Relaxed point defects in SiGeZn2Li2Ag2O8 (P21)

Each is one defect in a periodic cell, named by the atoms that it adds and removes. Nearby atoms may have rearranged, and its site needn't be the most stable one. Unless it was free, the lattice is the bulk crystal's, which may come from another functional.

O in place of one Si atom (Ag16Ge8Li16O65Si7Zn16, charge +2), loosely relaxed in r2SCAN:
128
Lattice="6.8159 0 10.4476 6.8824 0 -10.4431 6.8492 10.6944 0.0023" pbc="T T T"
O 12.459 8.934 -9.959
O 8.877 1.69 -8.254
Ge 10.376 6.379 -8.04
Li 12.1 8.995 -7.999
O 10.379 4.618 -7.783
Ag 6.788 1.04 -7.671
Li 8.735 3.532 -7.653
O 11.745 7.207 -7.293
O 13.801 9.409 -7.022
O 10.274 1.276 -5.794
O 8.155 3.57 -5.766
Li 8.643 7.102 -5.452
Si 13.776 9.672 -5.399
O 13.733 5.979 -5.266
Zn 12.13 7.087 -5.339
Ag 10.371 9.628 -5.282
O 6.878 0.604 -5.161
Si 6.805 4.326 -5.238
Li 5.141 1.738 -5.095
Zn 8.5 1.723 -5.09
Ag 10.231 4.293 -5.116
O 12.465 8.947 -4.738
O 15.078 8.945 -4.716
O 10.385 6.622 -4.549
O 6.709 4.216 -3.596
O 13.678 4.198 -3.283
O 4.776 1.867 -3.186
O 11.631 1.811 -3.108
O 8.777 1.881 -3.139
Ge 10.363 6.377 -2.784
Li 12.116 8.929 -2.788
Zn 15.342 8.937 -2.757
Zn 8.576 9 -2.786
Ag 6.895 6.385 -2.746
Ag 6.755 0.976 -2.552
O 10.258 4.598 -2.56
O 10.299 9.966 -2.637
O 17.054 9.985 -2.599
Zn 5.153 3.67 -2.505
Li 8.378 3.671 -2.541
Ge 3.409 1.038 -2.43
Ge 10.173 1.064 -2.428
Zn 12.034 3.584 -2.378
O 11.823 7.089 -2.074
O 15.666 7.097 -2.081
O 8.924 7.164 -2.126
O 13.733 9.417 -1.776
Ag 13.796 5.79 -1.623
O 3.406 1.355 -0.671
O 10.163 1.419 -0.67
O 5.491 3.655 -0.544
O 8.068 3.659 -0.505
O 12.055 3.703 -0.426
O 15.139 3.396 -0.187
Ag 10.129 4.089 -0.232
Zn 5.206 7.112 -0.186
Li 8.528 7.101 -0.217
Si 6.887 9.641 -0.187
Si 13.721 9.792 -0.174
O 6.823 5.993 -0.052
Zn 11.981 7.289 -0.093
Li 15.507 7.352 -0.069
Ag 10.278 9.657 -0.056
O 13.699 0.577 0.034
O 6.801 0.733 -0.029
Ag 3.423 4.308 0.039
Ag 17.247 9.79 -0.034
Li 12.017 1.768 0.146
Li 5.129 1.784 0.213
Zn 8.415 1.774 0.171
Si 6.762 4.376 0.186
Zn 1.713 1.45 0.274
O 13.981 4.036 0.308
O 13.741 6.576 0.382
O 10.268 6.62 0.547
O 8.202 8.951 0.511
O 12.398 9.142 0.53
O 15.077 9.185 0.517
O 17.197 6.649 0.649
O 13.884 3.942 1.748
O 6.77 4.066 1.798
O 11.627 1.77 2.032
O 8.79 1.838 2.104
O 4.805 1.809 2.171
Ge 10.273 6.315 2.294
O 10.268 4.543 2.447
Li 12.054 8.978 2.439
Zn 11.996 3.615 2.533
Ag 13.732 6.275 2.47
Ag 6.87 6.354 2.536
Zn 8.558 8.955 2.467
Zn 15.395 9.024 2.451
O 17.117 9.969 2.6
Ag 6.806 0.954 2.739
O 10.297 9.89 2.674
Ge 10.21 1.039 2.804
Li 8.449 3.629 2.82
Ge 3.437 0.955 2.902
Zn 5.2 3.618 2.891
O 11.725 7.083 2.997
O 15.72 7.147 3.041
O 8.918 7.109 3.102
O 13.735 9.35 3.429
O 12.354 3.568 4.503
O 10.182 1.327 4.559
O 13.658 5.928 4.782
O 5.511 3.616 4.854
O 8.112 3.613 4.859
Li 8.53 7.06 5.044
Zn 11.989 7.069 4.992
Si 13.734 9.625 5.048
Ag 10.271 4.284 5.152
Ag 10.319 9.566 5.242
O 6.836 0.553 5.298
Li 5.142 1.73 5.446
Zn 8.441 1.72 5.38
Si 6.812 4.39 5.503
O 12.43 8.867 5.706
O 15.055 8.917 5.713
O 10.3 6.584 5.876
O 8.763 1.78 7.342
Ge 10.233 6.35 7.646
Li 12.012 8.97 7.658
Ag 6.739 0.959 7.941
Li 8.524 3.565 7.946
O 10.209 4.599 7.952
O 11.654 7.169 8.319
O 13.725 9.351 8.641

O in place of one Si atom (Ag16Ge8Li16O65Si7Zn16, charge -2), loosely relaxed in r2SCAN:
128
Lattice="6.8159 0 10.4476 6.8824 0 -10.4431 6.8492 10.6944 0.0023" pbc="T T T"
O 12.469 8.849 -9.957
O 8.877 1.728 -8.207
Ge 10.336 6.389 -8.033
Li 12.089 9.018 -8.011
O 10.378 4.635 -7.744
Li 8.68 3.597 -7.564
Ag 6.752 1.312 -7.442
O 11.747 7.212 -7.336
O 13.789 9.455 -7.042
O 10.302 1.249 -5.785
O 8.186 3.548 -5.664
Li 8.546 7.037 -5.481
Zn 12.097 7.073 -5.371
Ag 10.344 9.574 -5.352
Si 13.772 9.657 -5.414
O 13.689 5.937 -5.287
O 6.905 0.576 -5.107
Ag 10.292 4.223 -5.077
Si 6.826 4.259 -5.069
Li 5.12 1.742 -5.018
Zn 8.534 1.707 -5.04
O 12.454 8.936 -4.771
O 15.058 8.904 -4.743
O 10.318 6.688 -4.641
O 6.831 4.086 -3.412
O 13.647 4.05 -3.369
O 4.761 1.837 -3.102
O 8.832 1.848 -3.102
O 11.648 1.838 -3.054
Ge 10.33 6.424 -2.877
Ag 6.889 6.383 -2.825
Zn 8.554 8.988 -2.794
Li 12.106 9.003 -2.828
Zn 15.353 8.958 -2.78
O 10.297 4.654 -2.678
O 17.104 9.948 -2.735
O 10.253 9.986 -2.672
Ag 6.788 1.095 -2.47
Zn 5.162 3.67 -2.485
Li 8.504 3.658 -2.475
Ge 3.362 1.041 -2.378
Ge 10.225 1.002 -2.414
Zn 12.019 3.632 -2.179
O 11.703 7.26 -2.175
O 8.885 7.156 -2.135
O 15.743 7.164 -2.142
Ag 13.739 5.671 -1.879
O 13.754 9.492 -1.794
O 10.145 1.147 -0.647
O 3.342 1.275 -0.611
O 5.462 3.595 -0.502
O 8.06 3.586 -0.536
O 14.946 3.342 -0.351
O 11.945 3.425 -0.304
Ag 10.036 4.602 -0.176
Zn 5.186 7.027 -0.197
Li 8.514 7.087 -0.223
Zn 11.967 7.318 -0.202
Li 15.439 7.287 -0.192
Si 6.879 9.599 -0.173
Si 13.733 9.8 -0.176
O 6.819 5.93 -0.07
Ag 10.263 9.605 -0.095
Ag 17.238 9.579 -0.077
O 6.849 0.743 0.017
Ag 3.356 4.281 0.024
O 13.712 6.694 -0.006
O 13.678 0.512 0.101
Li 11.933 1.591 0.146
Li 5.11 1.742 0.213
Zn 8.507 1.787 0.168
Si 6.774 4.306 0.165
Zn 1.61 1.569 0.335
O 8.187 8.894 0.51
O 12.39 9.2 0.522
O 15.073 9.168 0.516
O 17.168 6.647 0.649
O 14.575 4.332 0.732
O 10.264 6.808 0.652
Zn 11.893 3.722 1.628
O 6.8 4.043 1.79
O 13.869 3.74 1.875
O 11.623 1.772 2.059
O 8.812 1.876 2.125
O 4.807 1.802 2.157
Ag 13.655 6.251 2.163
Ge 10.327 6.412 2.394
Li 12.087 8.991 2.425
Zn 15.377 8.983 2.441
O 10.337 4.639 2.52
Ag 6.881 6.359 2.491
Zn 8.54 8.975 2.462
O 10.284 9.909 2.633
O 17.093 9.983 2.608
Ag 6.832 0.992 2.727
Ge 10.221 1.059 2.833
Zn 5.183 3.633 2.822
Li 8.512 3.673 2.799
Ge 3.436 0.967 2.903
O 8.896 7.145 3.148
O 15.702 7.148 3.074
O 11.739 7.198 3.107
O 13.744 9.432 3.436
O 10.164 1.291 4.6
O 12.383 3.474 4.762
O 5.536 3.551 4.762
O 8.134 3.62 4.804
Zn 12.085 7.013 5.034
Ag 10.347 4.233 5.072
O 13.688 5.883 5.093
Li 8.525 7.036 5.067
Ag 10.321 9.494 5.14
Si 13.734 9.648 5.063
O 6.846 0.569 5.355
Zn 8.443 1.749 5.419
Li 5.158 1.731 5.5
Si 6.801 4.335 5.454
O 12.446 8.873 5.711
O 15.042 8.91 5.711
O 10.327 6.61 5.838
O 8.753 1.833 7.377
Ge 10.263 6.369 7.602
Li 12.017 8.966 7.633
O 10.245 4.616 7.901
Li 8.486 3.626 8.043
Ag 6.746 1.059 8.088
O 11.695 7.159 8.308
O 13.716 9.363 8.648

O in place of one Si atom (Ag16Ge8Li16O65Si7Zn16, charge +1, atomic moments summing to 0.9 μB), loosely relaxed in r2SCAN:
128
Lattice="6.8159 0 10.4476 6.8824 0 -10.4431 6.8492 10.6944 0.0023" pbc="T T T"
O 12.466 8.925 -9.952
O 8.876 1.702 -8.253
Ge 10.371 6.402 -8.021
Li 12.097 9.001 -7.998
O 10.374 4.636 -7.785
Ag 6.787 1.042 -7.666
Li 8.743 3.543 -7.635
O 11.759 7.214 -7.291
O 13.797 9.41 -7.025
O 10.276 1.279 -5.803
O 8.156 3.565 -5.754
Li 8.623 7.097 -5.443
Si 13.772 9.663 -5.4
O 13.728 5.968 -5.259
Zn 12.128 7.086 -5.334
Ag 10.367 9.63 -5.311
O 6.883 0.597 -5.163
Si 6.814 4.32 -5.2
Li 5.148 1.738 -5.088
Zn 8.504 1.719 -5.08
Ag 10.234 4.275 -5.112
O 12.462 8.946 -4.734
O 15.072 8.937 -4.72
O 10.373 6.637 -4.557
O 6.722 4.158 -3.563
O 13.674 4.141 -3.312
O 4.767 1.856 -3.179
O 11.628 1.802 -3.118
O 8.785 1.869 -3.135
Ag 6.895 6.372 -2.754
Ge 10.359 6.384 -2.791
Li 12.115 8.933 -2.79
Zn 15.342 8.945 -2.764
Zn 8.57 8.992 -2.79
O 10.247 4.608 -2.573
O 10.294 9.96 -2.639
O 17.06 9.974 -2.617
Ag 6.76 0.998 -2.545
Zn 5.145 3.663 -2.491
Li 8.398 3.661 -2.521
Ge 3.394 1.027 -2.428
Ge 10.183 1.047 -2.422
Zn 12 3.593 -2.407
O 11.811 7.11 -2.089
O 15.672 7.112 -2.097
O 8.915 7.163 -2.126
O 13.736 9.434 -1.776
Ag 13.795 5.773 -1.7
O 3.403 1.34 -0.669
O 10.164 1.38 -0.667
O 5.464 3.643 -0.532
O 8.044 3.637 -0.521
O 12.037 3.652 -0.465
O 15.135 3.39 -0.194
Ag 10.114 4.168 -0.173
Zn 5.2 7.107 -0.184
Li 8.528 7.09 -0.214
Si 6.887 9.638 -0.184
Si 13.721 9.783 -0.169
O 6.812 5.98 -0.059
Zn 12.001 7.267 -0.104
Li 15.486 7.346 -0.093
Ag 10.282 9.625 -0.079
O 13.703 0.572 0.047
O 6.802 0.724 -0.011
Ag 17.242 9.739 -0.047
Li 11.992 1.76 0.147
Ag 3.401 4.372 0.054
Li 5.124 1.78 0.211
Zn 8.427 1.774 0.158
Si 6.753 4.36 0.178
Zn 1.717 1.449 0.28
O 13.991 4.018 0.324
O 13.758 6.565 0.314
O 8.2 8.943 0.51
O 12.395 9.132 0.527
O 15.079 9.184 0.519
O 10.274 6.641 0.571
O 17.187 6.681 0.666
O 13.912 3.929 1.749
O 6.768 4.058 1.793
O 11.633 1.798 2.042
O 8.793 1.854 2.098
O 4.804 1.817 2.164
Ge 10.295 6.347 2.322
Ag 13.746 6.265 2.446
Li 12.061 8.979 2.438
O 10.282 4.575 2.498
Ag 6.875 6.352 2.526
Zn 8.557 8.96 2.467
Zn 15.392 9.025 2.453
Zn 12.003 3.641 2.562
O 10.296 9.9 2.644
O 17.118 9.985 2.595
Ag 6.812 0.962 2.726
Ge 10.211 1.054 2.797
Li 8.461 3.644 2.812
Ge 3.438 0.96 2.893
Zn 5.191 3.632 2.873
O 11.736 7.117 3.026
O 8.915 7.121 3.113
O 15.731 7.173 3.076
O 13.734 9.373 3.433
O 12.363 3.567 4.527
O 10.19 1.342 4.555
O 5.51 3.608 4.83
O 8.113 3.608 4.833
O 13.669 5.925 4.873
Zn 12.018 7.065 5.004
Li 8.528 7.059 5.051
Si 13.734 9.633 5.055
Ag 10.276 4.272 5.188
Ag 10.323 9.561 5.198
O 6.838 0.563 5.305
Li 5.142 1.728 5.44
Zn 8.446 1.723 5.378
Si 6.812 4.372 5.486
O 12.438 8.872 5.715
O 15.055 8.923 5.714
O 10.309 6.592 5.868
O 8.758 1.783 7.34
Ge 10.233 6.362 7.638
Li 12.004 8.969 7.652
Ag 6.733 0.96 7.943
Li 8.52 3.569 7.946
O 10.205 4.604 7.929
O 11.663 7.162 8.32
O 13.722 9.353 8.645

O in place of one Si atom (Ag16Ge8Li16O65Si7Zn16, charge -1, atomic moments summing to 0.9 μB), loosely relaxed in r2SCAN:
128
Lattice="6.8159 0 10.4476 6.8824 0 -10.4431 6.8492 10.6944 0.0023" pbc="T T T"
O 12.456 8.855 -9.955
O 8.874 1.743 -8.232
Ge 10.348 6.397 -8.027
Li 12.099 9.027 -8.008
O 10.384 4.641 -7.747
Li 8.689 3.592 -7.576
Ag 6.75 1.294 -7.484
O 11.757 7.219 -7.333
O 13.786 9.462 -7.033
O 10.286 1.265 -5.795
O 8.176 3.567 -5.69
Li 8.567 7.065 -5.455
Zn 12.108 7.093 -5.37
Si 13.765 9.67 -5.406
O 13.693 5.959 -5.261
Ag 10.341 9.63 -5.343
O 6.897 0.594 -5.12
Zn 8.52 1.727 -5.052
Ag 10.28 4.245 -5.119
Si 6.816 4.282 -5.097
Li 5.133 1.757 -5.038
O 12.445 8.954 -4.759
O 15.046 8.911 -4.726
O 10.341 6.709 -4.618
O 6.816 4.13 -3.439
O 13.629 4.11 -3.311
O 4.771 1.826 -3.122
O 8.815 1.828 -3.108
O 11.638 1.76 -3.092
Ge 10.348 6.394 -2.868
Ag 6.874 6.39 -2.778
Zn 15.322 8.885 -2.766
Zn 8.563 8.979 -2.788
Li 12.109 8.951 -2.816
O 10.27 4.622 -2.709
O 17.057 9.901 -2.69
O 10.278 9.952 -2.645
Ag 6.775 1.036 -2.495
Li 8.474 3.643 -2.491
Zn 5.164 3.657 -2.495
Ge 3.384 1.017 -2.388
Ge 10.2 0.965 -2.424
Zn 11.946 3.552 -2.299
O 8.92 7.147 -2.127
O 11.781 7.137 -2.139
O 15.631 7.054 -2.107
O 13.737 9.441 -1.767
Ag 13.691 5.578 -1.594
O 10.18 1.198 -0.664
O 3.373 1.278 -0.624
O 5.479 3.582 -0.517
O 8.07 3.602 -0.542
O 14.935 3.279 -0.445
O 12.031 3.558 -0.395
Ag 10.038 4.609 -0.2
Zn 5.172 7.034 -0.189
Li 8.504 7.092 -0.216
Zn 11.929 7.377 -0.172
Si 6.872 9.59 -0.176
Si 13.738 9.8 -0.16
O 6.806 5.936 -0.076
Li 15.41 7.278 -0.114
Ag 10.24 9.639 -0.06
Ag 17.225 9.611 -0.06
O 6.876 0.738 0.013
Ag 3.399 4.279 0.035
O 13.685 0.511 0.064
Li 11.986 1.653 0.078
Li 5.133 1.745 0.215
Zn 8.524 1.804 0.154
Si 6.776 4.311 0.16
O 13.632 6.627 0.225
Zn 1.636 1.532 0.31
O 8.177 8.894 0.522
O 15.06 9.131 0.533
O 12.389 9.205 0.539
O 14.667 4.33 0.573
O 17.149 6.648 0.655
O 10.25 6.812 0.657
Zn 11.923 3.767 1.57
O 13.935 3.864 1.741
O 6.799 4.046 1.786
O 11.648 1.831 1.998
O 8.828 1.9 2.108
O 4.815 1.807 2.168
Ag 13.694 6.234 2.4
Ge 10.318 6.415 2.396
Li 12.078 9.012 2.447
O 10.364 4.642 2.494
Ag 6.882 6.348 2.497
Zn 8.534 8.975 2.473
Zn 15.412 9.032 2.466
O 10.275 9.92 2.633
O 17.126 10.025 2.58
Ag 6.856 1.002 2.728
Ge 10.258 1.104 2.796
Zn 5.199 3.636 2.846
Li 8.518 3.689 2.798
Ge 3.429 0.979 2.895
O 11.73 7.208 3.108
O 15.718 7.175 3.08
O 8.892 7.142 3.157
O 13.752 9.422 3.436
O 10.19 1.324 4.564
O 12.381 3.49 4.73
O 5.544 3.569 4.796
O 8.14 3.641 4.86
O 13.67 5.905 5.029
Ag 10.356 4.244 5.055
Li 8.51 7.044 5.073
Zn 12.04 7.03 5.061
Si 13.733 9.649 5.062
Ag 10.303 9.521 5.158
O 6.851 0.576 5.33
Zn 8.458 1.744 5.389
Li 5.153 1.719 5.465
Si 6.803 4.363 5.496
O 12.437 8.887 5.715
O 15.044 8.922 5.72
O 10.29 6.613 5.873
O 8.766 1.779 7.352
Ge 10.206 6.329 7.63
Li 11.992 8.94 7.64
O 10.226 4.578 7.92
Ag 6.756 0.979 8.018
Li 8.497 3.567 7.98
O 11.63 7.145 8.322
O 13.712 9.314 8.65

O in place of one Ge atom (Ag16Ge7Li16O65Si8Zn16, charge +2), loosely relaxed in r2SCAN:
128
Lattice="6.8159 0 10.4476 6.8824 0 -10.4431 6.8492 10.6944 0.0023" pbc="T T T"
O 12.448 8.816 -10.003
O 8.797 1.925 -8.312
Li 12.056 8.932 -8.062
O 10.193 6.297 -8.028
O 10.2 4.931 -7.765
Ag 6.78 1.018 -7.675
Li 8.367 3.676 -7.629
O 11.911 7.139 -7.345
O 13.734 9.416 -7.04
O 10.216 1.25 -5.875
O 8.137 3.579 -5.711
Zn 12.055 7.096 -5.412
Si 13.746 9.677 -5.412
O 13.706 5.955 -5.258
Li 8.626 7.042 -5.35
O 6.854 0.607 -5.164
Ag 10.395 9.636 -5.239
Zn 8.484 1.728 -5.054
Si 6.838 4.334 -5.051
Ag 10.198 4.307 -5.134
Li 5.142 1.742 -5.013
O 15.084 8.986 -4.773
O 12.464 8.931 -4.707
O 10.362 6.653 -4.547
O 13.609 4.046 -3.414
O 6.876 4.123 -3.419
O 4.816 1.813 -3.083
O 8.813 1.847 -3.108
O 11.639 1.836 -3.12
Ag 6.97 6.415 -2.764
Ge 10.341 6.398 -2.781
Ag 13.709 6.367 -2.764
Zn 15.399 9.023 -2.826
Zn 8.575 9.025 -2.747
Li 12.098 9.002 -2.741
O 17.127 9.98 -2.688
Ag 6.824 0.977 -2.48
Zn 5.248 3.643 -2.513
O 10.281 4.638 -2.541
Ge 10.226 1.038 -2.409
Li 8.524 3.646 -2.41
Zn 11.981 3.646 -2.414
O 10.257 10.048 -2.369
Ge 3.37 1.133 -2.341
O 15.679 7.2 -2.213
O 8.94 7.207 -2.074
O 11.743 7.2 -2.063
O 13.778 9.419 -1.78
O 10.214 1.252 -0.638
O 3.33 1.627 -0.59
O 8.137 3.543 -0.453
O 5.548 3.602 -0.516
O 12.324 3.588 -0.465
O 14.925 3.601 -0.432
Ag 3.397 3.964 -0.273
Zn 5.25 6.997 -0.273
Li 15.398 6.95 -0.307
Li 8.592 7.101 -0.156
Ag 17.2 9.525 -0.179
Si 6.869 9.615 -0.174
O 6.904 5.939 -0.056
Zn 12.049 7.092 -0.12
Si 13.785 9.615 -0.149
O 13.668 5.955 -0.028
Ag 10.358 9.773 -0.007
O 13.631 0.539 0.136
Ag 10.205 4.306 0.113
O 6.896 0.538 0.158
Zn 1.48 1.706 0.218
Li 5.245 1.731 0.249
Zn 8.504 1.692 0.204
Li 11.938 1.714 0.219
Si 6.857 4.328 0.189
Si 13.603 4.342 0.225
O 15.102 8.835 0.472
O 8.194 8.933 0.501
O 12.47 8.905 0.521
O 10.341 6.587 0.726
O 6.813 4.075 1.815
O 13.565 4.101 1.848
O 11.593 1.845 2.126
O 4.726 1.996 2.118
O 8.771 1.785 2.16
Zn 15.503 8.934 2.386
Zn 8.523 9.028 2.447
Li 12.098 8.984 2.45
O 10.25 10.061 2.412
Ge 10.298 6.406 2.5
Ag 13.717 6.41 2.531
Ag 6.862 6.326 2.582
O 17.148 9.942 2.583
Ag 6.687 0.989 2.747
Ge 10.208 1.009 2.842
Ge 3.341 1.107 2.795
Li 8.469 3.589 2.844
Zn 5.154 3.789 2.796
Zn 11.943 3.637 2.853
O 10.233 4.658 2.865
O 15.892 6.919 3.029
O 8.854 7.207 3.146
O 11.705 7.221 3.199
O 13.89 9.289 3.4
O 10.206 1.274 4.606
O 5.432 3.653 4.719
O 8.06 3.57 4.764
O 12.324 3.599 4.791
Si 13.804 9.634 5.011
O 13.703 5.953 5.092
Li 8.571 7.108 5.124
Ag 10.352 9.598 5.133
O 6.878 0.572 5.194
Zn 12.036 7.066 5.178
Ag 10.146 4.46 5.328
Li 5.111 1.728 5.4
Zn 8.465 1.735 5.384
Si 6.763 4.327 5.414
O 12.473 8.943 5.657
O 15.106 8.948 5.745
O 10.326 6.625 6.009
O 8.755 1.826 7.347
Li 12.055 9.045 7.585
O 10.281 4.528 7.682
Ag 6.73 0.98 7.932
Ge 10.312 6.342 7.872
Li 8.365 3.62 7.972
O 11.801 7.269 8.202
O 13.731 9.439 8.641
O 10.353 6.018 9.934

O in place of one Ge atom (Ag16Ge7Li16O65Si8Zn16, charge -2), loosely relaxed in r2SCAN:
128
Lattice="6.8159 0 10.4476 6.8824 0 -10.4431 6.8492 10.6944 0.0023" pbc="T T T"
O 12.492 8.955 -9.973
O 9.705 6.249 -8.572
O 8.749 1.589 -8.344
Li 12.119 9.056 -8.037
Ag 6.66 0.999 -7.71
O 10.292 3.772 -7.744
Li 8.47 3.457 -7.624
O 11.721 7.545 -7.138
O 13.826 9.536 -7
Ag 10.343 5.048 -6.021
O 10.267 1.227 -5.866
O 8.114 3.59 -5.68
Ag 10.445 9.411 -5.591
Li 8.631 7.05 -5.5
Zn 12.199 7.142 -5.371
Si 13.814 9.728 -5.373
O 13.751 5.891 -5.176
O 6.949 0.653 -5.091
Zn 8.589 1.812 -5.065
Li 5.177 1.74 -5.022
Si 6.837 4.325 -5.014
O 15.116 8.949 -4.744
O 12.526 9.015 -4.662
O 10.377 6.654 -4.54
O 6.795 4.09 -3.382
O 13.716 4.005 -3.342
O 11.672 1.81 -3.092
O 4.797 1.872 -3.114
O 8.845 1.873 -3.096
Ge 10.317 6.347 -2.791
Ag 13.684 6.37 -2.755
Zn 8.605 8.971 -2.813
Li 12.034 9.016 -2.806
Zn 15.381 9.018 -2.803
Ag 6.792 6.385 -2.672
O 10.282 9.989 -2.667
O 17.116 9.984 -2.673
Ag 6.818 1.043 -2.531
O 10.317 4.613 -2.465
Ge 3.398 1.048 -2.413
Ge 10.24 1.047 -2.399
Zn 12.022 3.648 -2.441
Zn 5.147 3.681 -2.383
Li 8.526 3.672 -2.429
O 8.882 7.143 -2.123
O 11.697 7.216 -2.085
O 15.687 7.202 -2.096
O 13.716 9.434 -1.843
O 3.37 1.312 -0.653
O 10.209 1.293 -0.633
O 8.12 3.591 -0.474
O 12.374 3.556 -0.483
O 5.505 3.582 -0.45
O 14.998 3.602 -0.425
Li 8.541 7.086 -0.18
Li 15.245 7.12 -0.213
Ag 17.209 9.544 -0.184
Si 6.912 9.661 -0.213
Si 13.717 9.708 -0.225
O 6.83 5.939 -0.121
O 13.637 5.928 -0.081
Zn 12.038 7.091 -0.144
O 6.846 0.635 0.013
O 13.7 0.596 0.002
Ag 10.324 9.654 -0.039
Ag 10.249 4.269 0.134
Zn 5.183 7.047 0.097
Zn 1.628 1.74 0.165
Li 5.13 1.712 0.181
Zn 8.471 1.748 0.154
Li 11.984 1.737 0.174
Si 6.817 4.331 0.18
Si 13.663 4.307 0.198
O 15.038 9.012 0.414
Ag 3.452 4.252 0.51
O 8.212 8.95 0.478
O 12.438 8.953 0.469
O 10.311 6.679 0.676
O 16.947 6.951 0.659
O 6.826 4.123 1.823
O 13.643 4.062 1.824
O 4.875 1.527 2.063
O 8.786 1.93 2.112
O 11.599 1.942 2.072
Zn 15.486 9.009 2.322
Ge 10.229 6.411 2.441
Li 12.049 8.998 2.432
O 17.112 10.084 2.442
Ag 5.924 6.032 2.529
Ag 13.623 6.37 2.515
Zn 8.501 8.934 2.45
O 10.238 9.885 2.615
O 10.275 4.648 2.671
Ag 6.894 0.942 2.777
Ge 3.364 0.978 2.81
Ge 10.211 1.12 2.793
Zn 5.25 3.362 2.847
Zn 12.003 3.73 2.819
O 15.698 7.137 2.785
Li 8.5 3.734 2.851
O 8.767 7.109 3.107
O 11.651 7.201 3.171
O 13.827 9.321 3.408
O 10.23 1.283 4.564
O 5.622 3.46 4.784
O 8.201 3.59 4.813
O 12.317 3.631 4.767
Li 8.522 7.059 5.022
Si 13.812 9.604 5.03
Zn 12.062 7.056 5.109
Ag 10.388 9.549 5.087
O 13.701 5.953 5.171
O 6.916 0.533 5.281
Li 5.103 1.724 5.437
Zn 8.502 1.714 5.39
Ag 10.245 4.299 5.42
Si 6.853 4.261 5.473
O 12.513 8.889 5.731
O 15.135 8.89 5.677
O 10.345 6.676 5.975
O 8.804 1.856 7.336
Ge 10.271 6.423 7.747
Li 12.048 8.981 7.675
Ag 6.797 1.012 7.953
O 10.257 4.666 8.001
Li 8.51 3.656 8.11
O 11.632 7.24 8.535
O 13.762 9.386 8.611

O in place of one Ge atom (Ag16Ge7Li16O65Si8Zn16, charge +1, atomic moments summing to 0.9 μB), loosely relaxed in r2SCAN:
128
Lattice="6.8159 0 10.4476 6.8824 0 -10.4431 6.8492 10.6944 0.0023" pbc="T T T"
O 12.462 8.839 -10.014
O 8.801 1.91 -8.314
Li 12.074 9.026 -8.083
O 10.156 6.235 -8.046
O 10.143 4.841 -7.813
Ag 6.776 1.059 -7.67
Li 8.371 3.671 -7.633
O 11.988 7.313 -7.285
O 13.761 9.458 -7.039
O 10.219 1.293 -5.863
O 8.12 3.581 -5.708
Li 8.637 7.021 -5.373
Zn 12.087 7.1 -5.371
Si 13.759 9.695 -5.41
Ag 10.403 9.609 -5.277
Ag 10.189 4.318 -5.159
O 13.723 5.946 -5.247
O 6.857 0.622 -5.147
Li 5.135 1.742 -5.008
Zn 8.485 1.736 -5.048
Si 6.82 4.326 -5.041
O 15.096 9 -4.773
O 12.485 8.946 -4.698
O 10.377 6.648 -4.543
O 13.624 4.027 -3.412
O 6.852 4.094 -3.413
O 4.813 1.816 -3.082
O 11.638 1.839 -3.12
O 8.812 1.853 -3.101
Ag 6.968 6.394 -2.766
Ge 10.342 6.396 -2.777
Ag 13.702 6.361 -2.758
Zn 8.581 9.015 -2.769
Zn 15.4 9.027 -2.825
Li 12.093 9.009 -2.748
O 17.128 9.989 -2.685
Ag 6.816 0.984 -2.47
Zn 5.21 3.648 -2.494
O 10.284 4.635 -2.539
O 10.27 10.023 -2.473
Ge 10.226 1.045 -2.405
Ge 3.374 1.1 -2.351
Li 8.51 3.646 -2.404
Zn 11.99 3.649 -2.417
O 15.672 7.21 -2.213
O 8.937 7.201 -2.075
O 11.738 7.206 -2.056
O 13.776 9.422 -1.776
O 10.212 1.268 -0.636
O 3.339 1.527 -0.599
O 5.518 3.605 -0.5
O 12.333 3.58 -0.47
O 17.231 6.074 -0.492
O 8.117 3.541 -0.449
O 14.944 3.598 -0.422
Zn 5.253 7.015 -0.27
Li 15.408 6.952 -0.302
Li 8.585 7.094 -0.159
Ag 17.197 9.519 -0.181
Si 6.884 9.629 -0.186
Ag 3.395 3.999 -0.145
O 6.899 5.935 -0.072
Zn 12.056 7.08 -0.115
Si 13.789 9.611 -0.144
O 13.668 5.941 -0.03
Ag 10.369 9.657 -0.048
O 13.647 0.551 0.125
Ag 10.205 4.286 0.116
O 6.893 0.534 0.161
Zn 1.523 1.691 0.203
Li 5.212 1.716 0.241
Zn 8.494 1.694 0.202
Li 11.944 1.714 0.217
Si 6.835 4.327 0.193
Si 13.613 4.328 0.225
O 15.106 8.833 0.475
O 8.202 8.94 0.499
O 12.48 8.894 0.53
O 10.339 6.593 0.721
O 6.781 4.083 1.817
O 13.562 4.081 1.846
O 11.58 1.845 2.12
O 4.724 1.992 2.12
O 8.758 1.805 2.156
Zn 15.518 8.865 2.398
Ag 6.878 6.355 2.536
Ge 10.298 6.406 2.495
Ag 13.705 6.395 2.532
Zn 8.539 9.037 2.45
Li 12.095 8.985 2.455
O 10.263 10.053 2.479
O 17.128 9.953 2.561
Ag 6.679 0.991 2.747
Ge 10.188 1.015 2.834
Ge 3.345 1.105 2.81
Li 8.448 3.61 2.837
Zn 11.934 3.64 2.849
Zn 5.114 3.806 2.794
O 10.227 4.655 2.837
O 15.86 6.882 3.039
O 8.869 7.216 3.15
O 11.711 7.207 3.196
O 13.892 9.298 3.387
O 10.205 1.271 4.598
O 5.433 3.659 4.72
O 8.059 3.561 4.756
O 12.309 3.598 4.786
Si 13.808 9.629 4.999
O 13.689 5.945 5.115
Li 8.57 7.107 5.129
Ag 10.357 9.588 5.114
O 6.884 0.566 5.201
Zn 12.027 7.063 5.183
Ag 10.128 4.463 5.339
Li 5.111 1.74 5.401
Zn 8.47 1.732 5.388
Si 6.769 4.324 5.416
O 12.475 8.942 5.646
O 15.103 8.925 5.723
O 10.321 6.628 6.017
O 8.766 1.828 7.345
Li 12.061 9.052 7.577
O 10.268 4.547 7.701
Ag 6.74 0.998 7.929
Ge 10.316 6.358 7.89
Li 8.398 3.625 7.992
O 11.811 7.286 8.194
O 13.749 9.446 8.63
